Relaxed structures from a DFT study of these cases:
- a 2-atom Ni cluster on θ-TaN(0001), with a full layer of NH in the places of the next N
- a single Ni adatom on θ-TaN(0001), with a full layer of NH in the places of the next N
- a 3-atom Ni cluster on θ-TaN(0001), with a full layer of NH in the places of the next N
- a 4-atom Ni cluster on θ-TaN(0001), with a full layer of NH in the places of the next N
- a 5-atom Ni cluster on θ-TaN(0001), with a full layer of NH in the places of the next N
- a 6-atom Ni cluster on θ-TaN(0001), with a full layer of NH in the places of the next N

They can include metastable forms and reference structures, such as a clean host or a free molecule. Learned potentials proposed many of the starting structures, and made any amorphous part.

A slab (H12N48Ni4Ta48, net moment 5.4 μB), relaxed in RPBE with the first 36 atoms held:
112
Lattice="10.1499 0 0 -5.0749 8.79 0 0 0 29.4" pbc="T T F"
Ta 0 0 2
Ta 5.075 0 2
Ta 2.537 1.465 2
Ta 7.612 1.465 2
Ta 0 2.93 2
Ta 5.075 2.93 2
Ta -2.538 4.395 2
Ta 2.537 4.395 2
Ta 0 5.86 2
Ta 5.075 5.86 2
Ta -2.538 7.325 2
Ta 2.537 7.325 2
N 3.383 0 3.44
N 8.458 0 3.44
N 0.846 1.465 3.44
N 5.921 1.465 3.44
N -1.692 2.93 3.44
N 3.383 2.93 3.44
N 0.846 4.395 3.44
N 5.921 4.395 3.44
N -1.692 5.86 3.44
N 3.383 5.86 3.44
N -4.229 7.325 3.44
N 0.846 7.325 3.44
Ta 0 0 4.88
Ta 5.075 0 4.88
Ta 2.537 1.465 4.88
Ta 7.612 1.465 4.88
Ta 0 2.93 4.88
Ta 5.075 2.93 4.88
Ta -2.538 4.395 4.88
Ta 2.537 4.395 4.88
Ta 0 5.86 4.88
Ta 5.075 5.86 4.88
Ta -2.538 7.325 4.88
Ta 2.537 7.325 4.88
N 3.383 0 6.336
N 8.459 0 6.336
N 0.846 1.464 6.335
N 5.92 1.465 6.336
N -1.692 2.929 6.335
N 3.383 2.93 6.336
N 0.846 4.395 6.335
N 5.92 4.395 6.335
N -1.692 5.861 6.335
N 3.383 5.86 6.336
N -4.229 7.325 6.336
N 0.846 7.326 6.335
Ta 0 0 7.815
Ta 5.075 0 7.815
Ta 2.538 1.465 7.815
Ta 7.613 1.465 7.814
Ta 0 2.93 7.813
Ta 5.075 2.93 7.815
Ta -2.538 4.395 7.813
Ta 2.538 4.395 7.815
Ta 0.001 5.861 7.813
Ta 5.075 5.86 7.815
Ta -2.537 7.325 7.814
Ta 2.538 7.325 7.815
N 3.384 -0.001 9.241
N 8.459 0 9.241
N 0.846 1.465 9.24
N 5.921 1.466 9.24
N -1.691 2.93 9.237
N 3.382 2.93 9.241
N 0.845 4.395 9.238
N 5.921 4.396 9.238
N -1.691 5.859 9.238
N 3.382 5.86 9.241
N -4.228 7.324 9.241
N 0.846 7.326 9.239
Ta 5.076 0.002 10.727
Ta 2.538 1.464 10.728
Ta 7.613 1.466 10.725
Ta 0 2.93 10.721
Ta 5.074 2.931 10.726
Ta -2.537 4.395 10.72
Ta 2.536 4.395 10.728
Ta 0.001 5.86 10.722
Ta 5.074 5.86 10.727
Ta -2.536 7.324 10.726
Ta 2.538 7.327 10.727
Ta -5.074 8.789 10.729
N 8.459 0.002 11.981
N 0.846 1.466 11.979
N 5.923 1.467 11.98
N -1.691 2.931 11.972
N 3.383 2.93 11.98
N 0.845 4.395 11.975
N 5.922 4.394 11.976
N -1.69 5.858 11.973
N 3.383 5.86 11.981
N -4.227 7.323 11.981
N 0.846 7.325 11.979
N -1.691 8.789 11.981
H 8.457 0.019 12.999
H 0.826 1.494 12.998
H 5.938 1.479 12.998
H -1.683 2.948 12.995
H 3.377 2.933 12.998
H 0.807 4.39 12.997
H 5.964 4.394 12.995
H -1.684 5.831 12.996
H 3.383 5.856 12.998
H -4.213 7.313 13
H 0.829 7.304 12.997
H -1.69 8.775 12.999
Ni -0.539 2.92 15.815
Ni 7.462 3.417 15.835
Ni -0.052 5.071 15.855
Ni -2.202 5.57 15.854

A slab (H12N48Ni4Ta48, net moment 8 μB), relaxed in r2SCAN+rVV10 with the first 36 atoms held:
112
Lattice="10.1499 0 0 -5.0749 8.79 0 0 0 29.4" pbc="T T F"
Ta 0 0 2
Ta 5.075 0 2
Ta 2.537 1.465 2
Ta 7.612 1.465 2
Ta 0 2.93 2
Ta 5.075 2.93 2
Ta -2.538 4.395 2
Ta 2.537 4.395 2
Ta 0 5.86 2
Ta 5.075 5.86 2
Ta -2.538 7.325 2
Ta 2.537 7.325 2
N 3.383 0 3.44
N 8.458 0 3.44
N 0.846 1.465 3.44
N 5.921 1.465 3.44
N -1.692 2.93 3.44
N 3.383 2.93 3.44
N 0.846 4.395 3.44
N 5.921 4.395 3.44
N -1.692 5.86 3.44
N 3.383 5.86 3.44
N -4.229 7.325 3.44
N 0.846 7.325 3.44
Ta 0 0 4.88
Ta 5.075 0 4.88
Ta 2.537 1.465 4.88
Ta 7.612 1.465 4.88
Ta 0 2.93 4.88
Ta 5.075 2.93 4.88
Ta -2.538 4.395 4.88
Ta 2.537 4.395 4.88
Ta 0 5.86 4.88
Ta 5.075 5.86 4.88
Ta -2.538 7.325 4.88
Ta 2.537 7.325 4.88
N 8.459 0.002 6.317
N 0.844 1.463 6.314
N 5.922 1.463 6.32
N 3.382 2.933 6.314
N 8.458 2.928 6.314
N 0.847 4.397 6.32
N 5.919 4.397 6.314
N -1.69 5.861 6.314
N 3.384 5.858 6.318
N 0.843 7.325 6.318
N 5.918 7.325 6.32
N -1.689 8.789 6.314
Ta 2.537 7.325 7.749
Ta 0.001 0.001 7.776
Ta 5.074 0 7.776
Ta 2.537 1.465 7.763
Ta 7.613 1.466 7.776
Ta 0 2.931 7.768
Ta 5.075 2.929 7.767
Ta -2.538 4.395 7.763
Ta 2.537 4.394 7.776
Ta -0.001 5.86 7.776
Ta 5.075 5.859 7.776
Ta -2.539 7.325 7.768
N 8.46 0.005 9.175
N 0.836 1.467 9.173
N 5.923 1.46 9.195
N -1.686 2.922 9.174
N 3.389 2.938 9.173
N 0.849 4.4 9.194
N 5.911 4.394 9.173
N -1.688 5.869 9.173
N 3.386 5.856 9.176
N 0.84 7.325 9.176
N 5.915 7.325 9.194
N -1.688 8.781 9.174
Ta 2.537 7.326 10.532
Ta 2.537 1.465 10.612
Ta 0.01 2.948 10.628
Ta 5.085 2.912 10.626
Ta -2.537 4.395 10.612
Ta -2.558 7.324 10.626
Ta 0.006 0.025 10.687
Ta 7.631 1.483 10.688
Ta 2.557 4.378 10.688
Ta 5.081 5.834 10.689
Ta -0.024 5.869 10.688
Ta -0.026 8.783 10.69
N 3.331 0.019 11.864
N 0.887 1.499 11.864
N 3.392 2.875 11.864
N -1.682 2.983 11.864
N 5.964 4.359 11.864
N -1.743 5.84 11.863
N 5.914 1.476 11.973
N 0.838 4.383 11.97
N -4.218 7.326 11.971
N 8.682 0.385 12.283
N 3.61 5.464 12.289
N 0.393 7.322 12.288
Ni 1.842 6.117 12.622
Ni 3.931 7.32 12.622
Ni 1.837 8.53 12.623
H 3.31 0.064 12.876
H 0.937 1.495 12.875
H 5.729 1.806 12.917
H 3.36 2.832 12.875
H -1.712 3.023 12.876
H 0.667 4.093 12.928
H 6.016 4.365 12.875
H -1.766 5.794 12.875
H -3.86 7.334 12.922
H 9.031 0.987 13.023
H 3.964 4.846 13.014
H -0.31 7.317 13.02
Ni 2.535 7.321 14.56

A slab (H12N48Ni4Ta48, net moment 2.7 μB), relaxed in RPBE with the first 36 atoms held:
112
Lattice="10.1499 0 0 -5.0749 8.79 0 0 0 29.4" pbc="T T F"
Ta 0 0 2
Ta 5.075 0 2
Ta 2.537 1.465 2
Ta 7.612 1.465 2
Ta 0 2.93 2
Ta 5.075 2.93 2
Ta -2.538 4.395 2
Ta 2.537 4.395 2
Ta 0 5.86 2
Ta 5.075 5.86 2
Ta -2.538 7.325 2
Ta 2.537 7.325 2
N 3.383 0 3.44
N 8.458 0 3.44
N 0.846 1.465 3.44
N 5.921 1.465 3.44
N -1.692 2.93 3.44
N 3.383 2.93 3.44
N 0.846 4.395 3.44
N 5.921 4.395 3.44
N -1.692 5.86 3.44
N 3.383 5.86 3.44
N -4.229 7.325 3.44
N 0.846 7.325 3.44
Ta 0 0 4.88
Ta 5.075 0 4.88
Ta 2.537 1.465 4.88
Ta 7.612 1.465 4.88
Ta 0 2.93 4.88
Ta 5.075 2.93 4.88
Ta -2.538 4.395 4.88
Ta 2.537 4.395 4.88
Ta 0 5.86 4.88
Ta 5.075 5.86 4.88
Ta -2.538 7.325 4.88
Ta 2.537 7.325 4.88
N 3.385 -0.001 6.337
N 8.46 0.003 6.339
N 0.844 1.464 6.337
N 5.921 1.464 6.342
N 3.383 2.932 6.337
N 8.458 2.928 6.337
N 0.846 4.396 6.342
N 5.919 4.396 6.337
N -1.69 5.861 6.337
N 3.385 5.857 6.339
N 0.843 7.325 6.339
N 5.919 7.325 6.342
Ta 0.001 0.001 7.819
Ta 5.074 0.001 7.819
Ta 2.537 1.465 7.807
Ta 7.612 1.466 7.819
Ta 0 2.931 7.811
Ta 5.075 2.929 7.811
Ta -2.538 4.395 7.807
Ta 2.537 4.394 7.819
Ta -0.001 5.86 7.819
Ta 5.076 5.859 7.819
Ta -2.539 7.325 7.811
Ta 2.537 7.325 7.789
N 0.835 1.465 9.241
N -1.687 2.921 9.241
N 3.388 2.939 9.241
N 5.91 4.395 9.241
N -1.686 5.869 9.241
N 3.382 5.862 9.232
N 0.848 7.325 9.232
N -1.686 8.781 9.241
N 3.382 8.788 9.232
N 5.924 1.459 9.262
N 0.849 4.402 9.262
N 5.913 7.325 9.262
Ta 2.537 7.326 10.621
Ta 2.537 1.465 10.695
Ta 0.008 2.945 10.71
Ta 5.083 2.915 10.71
Ta -2.538 4.395 10.695
Ta -2.555 7.325 10.71
Ta -0.004 0.019 10.785
Ta 7.631 1.471 10.785
Ta 2.556 4.389 10.784
Ta 5.071 5.841 10.784
Ta -0.015 5.873 10.784
Ta -0.015 8.777 10.785
N 3.33 0.022 11.972
N 0.89 1.5 11.972
N 3.391 2.874 11.972
N -1.684 2.986 11.972
N 5.965 4.36 11.972
N -1.745 5.839 11.972
N 5.911 1.482 12.086
N 0.836 4.379 12.085
N -4.21 7.325 12.086
N 8.688 0.399 12.456
N 3.614 5.46 12.455
N 0.384 7.326 12.456
Ni 1.831 6.102 12.769
Ni 3.949 7.324 12.772
Ni 1.831 8.548 12.773
H 3.293 0.065 12.988
H 0.947 1.509 12.988
H 5.739 1.781 13.048
H 3.371 2.82 12.988
H -1.704 3.04 12.988
H 0.667 4.084 13.049
H 6.021 4.35 12.988
H -1.782 5.794 12.988
H -3.863 7.325 13.047
H 9.04 1.009 13.196
H 3.966 4.847 13.193
H -0.322 7.325 13.195
Ni 2.534 7.318 14.733

A slab (H12N48Ni5Ta48, net moment 3.3 μB), relaxed in PBEsol with the first 36 atoms held:
113
Lattice="10.1499 0 0 -5.0749 8.79 0 0 0 29.4" pbc="T T F"
Ta 0 0 2
Ta 5.075 0 2
Ta 2.537 1.465 2
Ta 7.612 1.465 2
Ta 0 2.93 2
Ta 5.075 2.93 2
Ta -2.538 4.395 2
Ta 2.537 4.395 2
Ta 0 5.86 2
Ta 5.075 5.86 2
Ta -2.538 7.325 2
Ta 2.537 7.325 2
N 3.383 0 3.44
N 8.458 0 3.44
N 0.846 1.465 3.44
N 5.921 1.465 3.44
N -1.692 2.93 3.44
N 3.383 2.93 3.44
N 0.846 4.395 3.44
N 5.921 4.395 3.44
N -1.692 5.86 3.44
N 3.383 5.86 3.44
N -4.229 7.325 3.44
N 0.846 7.325 3.44
Ta 0 0 4.88
Ta 5.075 0 4.88
Ta 2.537 1.465 4.88
Ta 7.612 1.465 4.88
Ta 0 2.93 4.88
Ta 5.075 2.93 4.88
Ta -2.538 4.395 4.88
Ta 2.537 4.395 4.88
Ta 0 5.86 4.88
Ta 5.075 5.86 4.88
Ta -2.538 7.325 4.88
Ta 2.537 7.325 4.88
N 0.846 1.467 6.309
N 5.919 1.462 6.309
N -1.691 2.931 6.313
N 3.381 2.931 6.309
N 0.847 4.393 6.311
N 5.923 4.396 6.309
N -1.694 5.86 6.311
N 3.381 5.86 6.314
N -4.227 7.324 6.309
N 0.847 7.326 6.312
N -1.691 8.789 6.314
N 3.381 8.787 6.309
Ta 0.001 5.861 7.742
Ta 0 0.001 7.752
Ta 5.075 0.001 7.765
Ta 2.539 1.465 7.757
Ta 7.613 1.467 7.754
Ta 0 2.93 7.761
Ta 5.076 2.931 7.752
Ta -2.538 4.396 7.762
Ta 2.538 4.395 7.762
Ta 5.074 5.862 7.757
Ta -2.538 7.326 7.762
Ta 2.538 7.326 7.765
N 8.449 0 9.157
N 0.85 1.473 9.158
N 5.926 1.457 9.157
N -1.692 2.929 9.171
N 3.376 2.931 9.157
N 0.849 4.388 9.156
N 5.925 4.403 9.158
N -1.699 5.859 9.156
N 3.38 5.863 9.175
N -4.225 7.319 9.158
N 0.846 7.326 9.163
N -1.688 8.789 9.175
Ta -0.009 5.845 10.525
Ta 0.001 0.003 10.591
Ta 2.543 1.454 10.608
Ta 7.616 1.472 10.599
Ta 5.077 2.933 10.591
Ta 5.063 5.86 10.608
Ta 5.092 0.011 10.664
Ta 0.01 2.925 10.655
Ta 2.547 4.38 10.652
Ta 7.603 4.401 10.655
Ta -2.555 7.326 10.653
Ta 2.539 7.345 10.664
N 8.496 0.029 11.839
N 0.849 1.427 11.841
N 5.927 1.512 11.839
N 3.42 2.904 11.838
N 5.886 4.378 11.841
N 5.879 7.344 11.838
N 3.376 0.004 11.938
N 8.446 2.91 11.912
N 3.39 5.856 11.938
N 1.062 4.04 12.222
N -2.108 5.87 12.223
N 1.072 7.717 12.304
Ni 1.416 5.882 12.569
Ni -0.69 7.098 12.569
Ni -0.737 4.585 12.669
H 8.546 0.039 12.859
H 3.195 0.29 12.907
H 0.802 1.418 12.863
H 5.911 1.561 12.859
H 8.298 2.653 12.9
H 3.463 2.915 12.859
H 5.901 4.333 12.863
H 3.727 5.842 12.908
H 5.867 7.386 12.859
H 1.414 3.45 12.987
H -2.795 5.88 12.987
H 1.439 8.352 13.023
Ni 0.03 5.913 14.485
Ni -0.997 4.122 15.018

A slab (H12N48Ni5Ta48, net moment 3.7 μB), relaxed in PBEsol with the first 36 atoms held:
113
Lattice="10.1499 0 0 -5.0749 8.79 0 0 0 29.4" pbc="T T F"
Ta 0 0 2
Ta 5.075 0 2
Ta 2.537 1.465 2
Ta 7.612 1.465 2
Ta 0 2.93 2
Ta 5.075 2.93 2
Ta -2.538 4.395 2
Ta 2.537 4.395 2
Ta 0 5.86 2
Ta 5.075 5.86 2
Ta -2.538 7.325 2
Ta 2.537 7.325 2
N 3.383 0 3.44
N 8.458 0 3.44
N 0.846 1.465 3.44
N 5.921 1.465 3.44
N -1.692 2.93 3.44
N 3.383 2.93 3.44
N 0.846 4.395 3.44
N 5.921 4.395 3.44
N -1.692 5.86 3.44
N 3.383 5.86 3.44
N -4.229 7.325 3.44
N 0.846 7.325 3.44
Ta 0 0 4.88
Ta 5.075 0 4.88
Ta 2.537 1.465 4.88
Ta 7.612 1.465 4.88
Ta 0 2.93 4.88
Ta 5.075 2.93 4.88
Ta -2.538 4.395 4.88
Ta 2.537 4.395 4.88
Ta 0 5.86 4.88
Ta 5.075 5.86 4.88
Ta -2.538 7.325 4.88
Ta 2.537 7.325 4.88
N 8.456 0.002 6.311
N 0.842 1.468 6.311
N 5.926 1.464 6.309
N -1.69 2.931 6.316
N 3.385 2.932 6.305
N 0.842 4.393 6.313
N 5.925 4.396 6.309
N -1.692 5.857 6.314
N 3.381 5.86 6.305
N -4.229 7.328 6.306
N 0.843 7.321 6.31
N -1.691 8.788 6.304
Ta 2.541 1.467 7.743
Ta 5.074 5.865 7.747
Ta 10.145 0.006 7.755
Ta 7.617 1.468 7.771
Ta -0.004 2.929 7.771
Ta 5.082 2.932 7.751
Ta -2.533 4.394 7.769
Ta 2.535 4.394 7.753
Ta -0.003 5.853 7.766
Ta -2.538 7.326 7.752
Ta 2.535 7.324 7.755
Ta 0.003 8.788 7.751
N 3.4 2.939 9.142
N 3.373 5.862 9.148
N -4.235 7.346 9.149
N -1.689 8.788 9.139
N 0.847 1.47 9.155
N 5.932 1.462 9.161
N -1.68 2.926 9.209
N 0.841 4.379 9.181
N 5.921 4.406 9.151
N -1.693 5.859 9.169
N 0.842 7.303 9.162
N 3.374 8.789 9.171
Ta 10.137 0.013 10.614
Ta 2.579 1.467 10.576
Ta 5.08 2.936 10.603
Ta 2.555 4.389 10.598
Ta 7.573 4.416 10.64
Ta -0.01 5.852 10.648
Ta 5.062 5.886 10.588
Ta -2.554 7.336 10.601
Ta 2.518 7.319 10.609
Ta 0 8.771 10.595
Ta 7.595 1.451 10.661
Ta 0.071 2.894 10.67
N 5.858 1.433 11.836
N 3.414 2.932 11.825
N 5.856 4.444 11.83
N 3.386 5.866 11.837
N -4.236 7.339 11.839
N -1.687 8.783 11.824
N 0.999 1.4 11.882
N -1.714 5.913 11.933
N 0.842 7.322 11.856
N 3.392 8.784 11.949
N 0.967 4.454 12.039
N 7.916 2.972 12.205
Ni -0.939 4.251 12.644
H 3.386 0.049 12.845
H 1.08 0.868 12.796
H 3.423 2.903 12.848
H 7.104 3.015 12.837
H 5.835 4.52 12.85
H 1.439 4.937 12.82
H 3.198 8.256 12.814
H 5.838 1.375 12.857
H 3.462 5.834 12.857
H -1.885 6.277 12.882
H 5.881 7.346 12.864
H 0.802 7.352 12.876
Ni 8.943 1.607 12.995
Ni 0.787 2.806 13.265
Ni 0.172 1.226 14.825
Ni -0.892 3.164 14.756

A slab (H12N48Ni5Ta48, net moment 4.2 μB), relaxed in PBEsol with the first 36 atoms held:
113
Lattice="10.1499 0 0 -5.0749 8.79 0 0 0 29.4" pbc="T T F"
Ta 0 0 2
Ta 5.075 0 2
Ta 2.537 1.465 2
Ta 7.612 1.465 2
Ta 0 2.93 2
Ta 5.075 2.93 2
Ta -2.538 4.395 2
Ta 2.537 4.395 2
Ta 0 5.86 2
Ta 5.075 5.86 2
Ta -2.538 7.325 2
Ta 2.537 7.325 2
N 3.383 0 3.44
N 8.458 0 3.44
N 0.846 1.465 3.44
N 5.921 1.465 3.44
N -1.692 2.93 3.44
N 3.383 2.93 3.44
N 0.846 4.395 3.44
N 5.921 4.395 3.44
N -1.692 5.86 3.44
N 3.383 5.86 3.44
N -4.229 7.325 3.44
N 0.846 7.325 3.44
Ta 0 0 4.88
Ta 5.075 0 4.88
Ta 2.537 1.465 4.88
Ta 7.612 1.465 4.88
Ta 0 2.93 4.88
Ta 5.075 2.93 4.88
Ta -2.538 4.395 4.88
Ta 2.537 4.395 4.88
Ta 0 5.86 4.88
Ta 5.075 5.86 4.88
Ta -2.538 7.325 4.88
Ta 2.537 7.325 4.88
N 3.382 0.001 6.31
N 8.459 0 6.309
N 0.844 1.467 6.312
N 5.92 1.463 6.309
N -1.691 2.929 6.31
N 3.383 2.929 6.309
N 0.844 4.395 6.311
N 5.921 4.394 6.309
N -1.692 5.86 6.311
N 3.384 5.86 6.309
N -4.229 7.326 6.31
N 0.844 7.323 6.311
Ta 0.001 0.004 7.758
Ta 2.536 1.47 7.759
Ta 7.612 1.462 7.756
Ta -0.002 2.934 7.764
Ta 5.076 2.928 7.755
Ta -2.532 4.394 7.756
Ta 2.536 4.397 7.755
Ta -0.002 5.86 7.762
Ta 5.081 5.86 7.756
Ta -2.535 7.329 7.758
Ta 2.538 7.322 7.754
Ta -0.003 8.786 7.761
N 3.38 0.012 9.164
N 0.841 1.486 9.174
N 5.917 1.451 9.162
N 3.383 2.934 9.158
N 8.459 2.923 9.164
N 0.836 4.407 9.181
N 5.932 4.386 9.157
N -1.685 5.863 9.171
N 3.389 5.852 9.155
N -4.219 7.331 9.164
N 0.837 7.312 9.172
N 3.381 8.788 9.156
Ta -0.002 0.01 10.62
Ta 7.602 1.443 10.613
Ta 2.527 1.486 10.621
Ta 5.078 2.922 10.614
Ta 2.555 4.403 10.6
Ta 7.606 4.369 10.604
Ta -0.003 5.868 10.648
Ta 5.088 5.855 10.615
Ta 2.556 7.316 10.603
Ta -2.552 7.357 10.625
Ta -0.007 8.785 10.623
Ta -0.006 2.928 10.651
N 5.916 4.389 11.844
N 3.403 5.855 11.837
N 5.886 7.325 11.85
N 3.387 8.785 11.848
N 3.401 0.007 11.944
N 0.856 1.45 11.867
N 5.918 1.458 11.858
N 3.391 2.934 11.862
N 8.421 2.927 11.95
N -1.8 5.887 11.853
N 0.944 7.346 11.914
N 0.877 4.399 12.031
H 1.7 4.096 12.607
H 7.984 2.417 12.743
H -2.099 5.379 12.746
H 3.224 0.563 12.798
H 0.99 7.888 12.806
H 0.82 1.45 12.888
H 5.866 1.454 12.88
H 3.486 2.952 12.88
H 5.94 4.387 12.866
H 3.396 5.89 12.858
H 5.902 7.324 12.871
H 3.398 8.746 12.868
Ni -0.621 3.893 13.164
Ni -1.435 7.24 13.202
Ni 0.498 5.954 13.287
Ni -1.196 5.418 14.747
Ni -0.111 7.359 15.028

A slab (H12N48Ni5Ta48, net moment 3.8 μB), relaxed in PBEsol with the first 36 atoms held:
113
Lattice="10.1499 0 0 -5.0749 8.79 0 0 0 29.4" pbc="T T F"
Ta 0 0 2
Ta 5.075 0 2
Ta 2.537 1.465 2
Ta 7.612 1.465 2
Ta 0 2.93 2
Ta 5.075 2.93 2
Ta -2.538 4.395 2
Ta 2.537 4.395 2
Ta 0 5.86 2
Ta 5.075 5.86 2
Ta -2.538 7.325 2
Ta 2.537 7.325 2
N 3.383 0 3.44
N 8.458 0 3.44
N 0.846 1.465 3.44
N 5.921 1.465 3.44
N -1.692 2.93 3.44
N 3.383 2.93 3.44
N 0.846 4.395 3.44
N 5.921 4.395 3.44
N -1.692 5.86 3.44
N 3.383 5.86 3.44
N -4.229 7.325 3.44
N 0.846 7.325 3.44
Ta 0 0 4.88
Ta 5.075 0 4.88
Ta 2.537 1.465 4.88
Ta 7.612 1.465 4.88
Ta 0 2.93 4.88
Ta 5.075 2.93 4.88
Ta -2.538 4.395 4.88
Ta 2.537 4.395 4.88
Ta 0 5.86 4.88
Ta 5.075 5.86 4.88
Ta -2.538 7.325 4.88
Ta 2.537 7.325 4.88
N 0.846 1.468 6.309
N 5.919 1.462 6.309
N -1.691 2.932 6.313
N 3.381 2.932 6.309
N 0.847 4.393 6.311
N 5.923 4.396 6.309
N -1.694 5.861 6.311
N 3.382 5.86 6.314
N -4.227 7.324 6.309
N 0.847 7.327 6.312
N -1.691 8.789 6.314
N 3.381 8.787 6.309
Ta 0 5.86 7.742
Ta 0 0 7.752
Ta 5.075 0 7.765
Ta 2.539 1.464 7.756
Ta 7.612 1.466 7.753
Ta 0 2.929 7.762
Ta 5.075 2.93 7.752
Ta 2.538 4.394 7.762
Ta 7.611 4.394 7.762
Ta 5.073 5.861 7.756
Ta -2.539 7.326 7.762
Ta 2.537 7.326 7.765
N 3.387 0.001 9.175
N 8.45 0.001 9.157
N 0.851 1.474 9.159
N 5.926 1.458 9.157
N 3.375 2.93 9.158
N 8.457 2.928 9.171
N 0.849 4.39 9.157
N 5.925 4.404 9.159
N -1.698 5.86 9.157
N 3.381 5.864 9.175
N -4.226 7.318 9.159
N 0.846 7.326 9.165
Ta -0.008 5.846 10.525
Ta 0.003 0.003 10.592
Ta 2.543 1.453 10.608
Ta 7.616 1.472 10.599
Ta 5.076 2.934 10.592
Ta 5.062 5.859 10.608
Ta 5.091 0.013 10.663
Ta 0.008 2.923 10.656
Ta 2.548 4.381 10.652
Ta 7.602 4.399 10.656
Ta -2.555 7.327 10.653
Ta 2.54 7.346 10.663
N 8.498 0.029 11.838
N 0.849 1.43 11.842
N 5.926 1.514 11.838
N 3.419 2.907 11.839
N 5.889 4.38 11.842
N 5.883 7.345 11.839
N 3.379 0.007 11.94
N 8.445 2.907 11.915
N 3.391 5.86 11.94
N 1.06 4.046 12.218
N -2.102 5.872 12.218
N 1.074 7.721 12.302
Ni 1.419 5.885 12.565
Ni -0.689 7.101 12.565
Ni -0.742 4.576 12.671
H 8.548 0.039 12.859
H 3.199 0.297 12.908
H 0.805 1.42 12.864
H 5.91 1.562 12.859
H 8.291 2.641 12.898
H 3.46 2.916 12.86
H 5.902 4.337 12.864
H 3.732 5.849 12.908
H 5.87 7.384 12.86
H 1.408 3.457 12.985
H -2.786 5.878 12.985
H 1.441 8.356 13.022
Ni 0.037 5.924 14.476
Ni -0.989 4.14 15.023

A slab (H12N48Ni5Ta48, net moment 4.2 μB), relaxed in PBEsol with the first 36 atoms held:
113
Lattice="10.1499 0 0 -5.0749 8.79 0 0 0 29.4" pbc="T T F"
Ta 0 0 2
Ta 5.075 0 2
Ta 2.537 1.465 2
Ta 7.612 1.465 2
Ta 0 2.93 2
Ta 5.075 2.93 2
Ta -2.538 4.395 2
Ta 2.537 4.395 2
Ta 0 5.86 2
Ta 5.075 5.86 2
Ta -2.538 7.325 2
Ta 2.537 7.325 2
N 3.383 0 3.44
N 8.458 0 3.44
N 0.846 1.465 3.44
N 5.921 1.465 3.44
N -1.692 2.93 3.44
N 3.383 2.93 3.44
N 0.846 4.395 3.44
N 5.921 4.395 3.44
N -1.692 5.86 3.44
N 3.383 5.86 3.44
N -4.229 7.325 3.44
N 0.846 7.325 3.44
Ta 0 0 4.88
Ta 5.075 0 4.88
Ta 2.537 1.465 4.88
Ta 7.612 1.465 4.88
Ta 0 2.93 4.88
Ta 5.075 2.93 4.88
Ta -2.538 4.395 4.88
Ta 2.537 4.395 4.88
Ta 0 5.86 4.88
Ta 5.075 5.86 4.88
Ta -2.538 7.325 4.88
Ta 2.537 7.325 4.88
N 8.456 0.002 6.312
N 0.843 1.468 6.311
N 5.926 1.465 6.31
N -1.69 2.931 6.318
N 3.385 2.932 6.306
N 0.842 4.393 6.314
N 5.925 4.396 6.31
N -1.692 5.857 6.314
N 3.381 5.86 6.306
N -4.229 7.328 6.307
N 0.844 7.321 6.31
N -1.691 8.788 6.304
Ta 2.541 1.467 7.744
Ta 5.074 5.865 7.748
Ta 10.145 0.005 7.755
Ta 7.617 1.468 7.772
Ta -0.004 2.929 7.772
Ta 5.081 2.932 7.752
Ta -2.534 4.394 7.77
Ta 2.535 4.394 7.753
Ta -0.004 5.852 7.767
Ta -2.538 7.325 7.752
Ta 2.534 7.324 7.756
Ta 0.003 8.787 7.751
N 3.399 2.939 9.144
N -1.689 8.787 9.141
N 0.848 1.47 9.156
N 5.933 1.463 9.163
N -1.68 2.927 9.211
N 0.841 4.38 9.183
N 5.92 4.406 9.153
N -1.693 5.86 9.17
N 3.374 5.862 9.15
N -4.234 7.346 9.151
N 0.842 7.303 9.164
N 3.374 8.788 9.174
Ta 10.138 0.013 10.616
Ta 2.581 1.468 10.577
Ta 5.079 2.937 10.605
Ta 2.555 4.39 10.599
Ta 7.571 4.42 10.643
Ta 5.063 5.887 10.59
Ta -2.554 7.336 10.603
Ta 2.517 7.318 10.611
Ta 0 8.772 10.598
Ta 7.595 1.45 10.663
Ta 0.072 2.894 10.671
Ta -0.01 5.853 10.651
N 5.859 1.434 11.839
N 3.413 2.934 11.828
N 5.856 4.443 11.832
N 3.388 5.867 11.839
N -4.236 7.341 11.841
N -1.687 8.784 11.826
N 1.002 1.401 11.882
N -1.712 5.915 11.937
N 0.842 7.323 11.857
N 3.392 8.781 11.949
N 0.966 4.454 12.039
N 7.92 2.978 12.203
Ni -0.931 4.251 12.647
H 3.382 0.051 12.847
H 1.082 0.87 12.796
H 7.11 3.014 12.837
H 1.452 4.921 12.82
H 3.208 8.252 12.814
H 5.836 1.376 12.858
H 3.428 2.9 12.85
H 5.83 4.514 12.851
H 3.465 5.831 12.858
H -1.888 6.29 12.879
H 0.804 7.35 12.877
H 5.88 7.347 12.864
Ni 8.955 1.607 12.992
Ni 0.787 2.801 13.272
Ni 0.178 1.227 14.831
Ni -0.907 3.158 14.765
